Relaxed structures from a DFT study of these cases:
- dissolved Al in MoP (P-6m2)
- interstitial Al in MoP (P-6m2)
- Al on P's site in MoP (P-6m2)
- Al on Mo's site in MoP (P-6m2)
- Al migration by the interstitial mechanism in MoP (P-6m2)
- Al migration by the vacancy mechanism in MoP (P-6m2)
- a neutral P vacancy in MoP (P-6m2)

They can include metastable forms and reference structures, such as a clean host or a free molecule. Learned potentials proposed many of the starting structures, and made any amorphous part.

The perfect supercell (64 Mo and 64 P atoms), relaxed in r2SCAN:
128
Lattice="0 0 12.725 12.9422 0 0 -6.4711 11.2082 0" pbc="T T T"
Mo 3.233 -0.001 -0.001
Mo 6.468 -0.001 -0.001
Mo 9.704 -0.001 -0.001
Mo 12.939 -0.001 -0.001
Mo 1.615 2.801 -0.001
Mo 4.85 2.801 -0.001
Mo 8.086 2.801 -0.001
Mo 11.322 2.801 -0.001
Mo -0.003 5.603 -0.001
Mo 3.233 5.603 -0.001
Mo 6.468 5.604 -0.001
Mo 9.704 5.603 -0.001
Mo -1.621 8.405 -0.001
Mo 1.615 8.405 -0.001
Mo 4.85 8.405 -0.001
Mo 8.086 8.405 -0.001
P -0.005 1.868 1.59
P 3.231 1.868 1.59
P 6.466 1.868 1.59
P 9.702 1.868 1.59
P -1.623 4.67 1.59
P 1.613 4.67 1.59
P 4.849 4.67 1.59
P 8.084 4.67 1.59
P -3.24 7.473 1.59
P -0.005 7.473 1.59
P 3.231 7.473 1.59
P 6.466 7.473 1.59
P -4.858 10.274 1.59
P -1.623 10.275 1.59
P 1.613 10.274 1.59
P 4.849 10.275 1.59
Mo 3.232 -0.001 3.18
Mo 6.468 -0.001 3.18
Mo 9.704 -0.001 3.18
Mo 12.939 -0.001 3.18
Mo 1.615 2.801 3.18
Mo 4.851 2.801 3.18
Mo 8.086 2.801 3.18
Mo 11.322 2.801 3.18
Mo -0.003 5.603 3.181
Mo 3.233 5.603 3.18
Mo 6.468 5.603 3.181
Mo 9.704 5.603 3.18
Mo -1.621 8.405 3.18
Mo 1.615 8.405 3.18
Mo 4.851 8.405 3.18
Mo 8.086 8.405 3.18
P -0.005 1.868 4.771
P 3.231 1.868 4.771
P 6.466 1.868 4.771
P 9.702 1.869 4.771
P -1.623 4.67 4.771
P 1.613 4.67 4.771
P 4.848 4.67 4.771
P 8.084 4.67 4.771
P -3.24 7.472 4.771
P -0.005 7.473 4.771
P 3.231 7.472 4.771
P 6.466 7.473 4.771
P -4.858 10.274 4.771
P -1.623 10.275 4.771
P 1.613 10.274 4.771
P 4.848 10.275 4.771
Mo 3.233 -0.001 6.362
Mo 6.468 -0.001 6.362
Mo 9.704 -0.001 6.362
Mo 12.939 -0.001 6.362
Mo 1.615 2.801 6.362
Mo 4.85 2.801 6.362
Mo 8.086 2.801 6.362
Mo 11.322 2.801 6.362
Mo -0.003 5.603 6.362
Mo 3.233 5.603 6.362
Mo 6.468 5.603 6.362
Mo 9.704 5.603 6.362
Mo -1.621 8.405 6.362
Mo 1.615 8.405 6.362
Mo 4.85 8.405 6.362
Mo 8.086 8.405 6.362
P -0.005 1.868 7.952
P 3.231 1.868 7.952
P 6.466 1.868 7.952
P 9.702 1.868 7.952
P -1.623 4.67 7.952
P 1.613 4.67 7.952
P 4.848 4.67 7.952
P 8.084 4.67 7.952
P -3.24 7.473 7.952
P -0.005 7.472 7.952
P 3.231 7.472 7.952
P 6.466 7.472 7.952
P -4.858 10.274 7.953
P -1.622 10.274 7.952
P 1.613 10.274 7.952
P 4.848 10.274 7.952
Mo 3.233 -0.001 9.543
Mo 6.468 -0.001 9.543
Mo 9.704 -0.001 9.543
Mo 12.939 -0.001 9.543
Mo 1.615 2.801 9.543
Mo 4.85 2.801 9.543
Mo 8.086 2.801 9.543
Mo 11.321 2.801 9.543
Mo -0.003 5.604 9.543
Mo 3.233 5.603 9.543
Mo 6.468 5.603 9.543
Mo 9.704 5.603 9.543
Mo -1.621 8.405 9.543
Mo 1.615 8.405 9.543
Mo 4.85 8.405 9.543
Mo 8.086 8.405 9.543
P -0.005 1.869 11.133
P 3.231 1.868 11.134
P 6.466 1.868 11.134
P 9.702 1.868 11.133
P -1.623 4.67 11.133
P 1.613 4.671 11.134
P 4.848 4.67 11.134
P 8.084 4.67 11.134
P -3.24 7.473 11.134
P -0.005 7.473 11.134
P 3.231 7.472 11.134
P 6.466 7.473 11.134
P -4.858 10.274 11.133
P -1.623 10.274 11.133
P 1.613 10.274 11.134
P 4.848 10.274 11.133
